Relaxed crystal structures

Ca3Si2O7 (Ima2), relaxed in r2SCAN:
{"group": "Ima2", "cell": {"a": 21.97, "b": 5.084, "c": 11.436}, "sites": [["Ca", "4a", 0, 0, 0], ["Ca", "4b", 0.25, 0.0011, 0.2984], ["Ca", "8c", 0.1043, 0.5031, 0.23], ["Ca", "8c", 0.1682, 0.5032, 0.5231], ["Si", "4a", 0, 0, 0.2527], ["Si", "4b", 0.25, 0.5728, 0.1092], ["Si", "8c", 0.1004, 0.0588, 0.4204], ["O", "4b", 0.25, 0.2473, 0.6095], ["O", "4b", 0.25, 0.7078, 0.9779], ["O", "8c", 0.041, 0.1878, 0.3429], ["O", "8c", 0.0419, 0.6788, 0.6716], ["O", "8c", 0.0917, 0.1931, 0.5476], ["O", "8c", 0.0962, 0.7426, 0.4156], ["O", "8c", 0.1589, 0.1983, 0.3584], ["O", "8c", 0.1912, 0.7032, 0.176]]}

CaSi2O5 (P-1), relaxed in r2SCAN:
{"group": "P-1", "cell": {"a": 6.52, "b": 7.243, "c": 7.55, "alpha": 69.52, "beta": 81.62, "gamma": 84.79}, "sites": [["Ca", "2i", 0.113, 0.5291, 0.2134], ["Ca", "2i", 0.318, 0.9587, 0.3202], ["Si", "1a", 0, 0, 0], ["Si", "1h", 0.5, 0.5, 0.5], ["Si", "2i", 0.1581, 0.1841, 0.5785], ["Si", "2i", 0.3, 0.7468, 0.778], ["Si", "2i", 0.3739, 0.3015, 0.93], ["O", "2i", 0.025, 0.8477, 0.2417], ["O", "2i", 0.0696, 0.199, 0.387], ["O", "2i", 0.1204, 0.8054, 0.9339], ["O", "2i", 0.2167, 0.496, 0.9002], ["O", "2i", 0.2496, 0.3998, 0.5386], ["O", "2i", 0.2537, 0.1002, 0.9853], ["O", "2i", 0.3263, 0.9985, 0.6338], ["O", "2i", 0.3846, 0.6893, 0.5809], ["O", "2i", 0.4499, 0.6573, 0.2554], ["O", "2i", 0.4779, 0.2761, 0.1231]]}
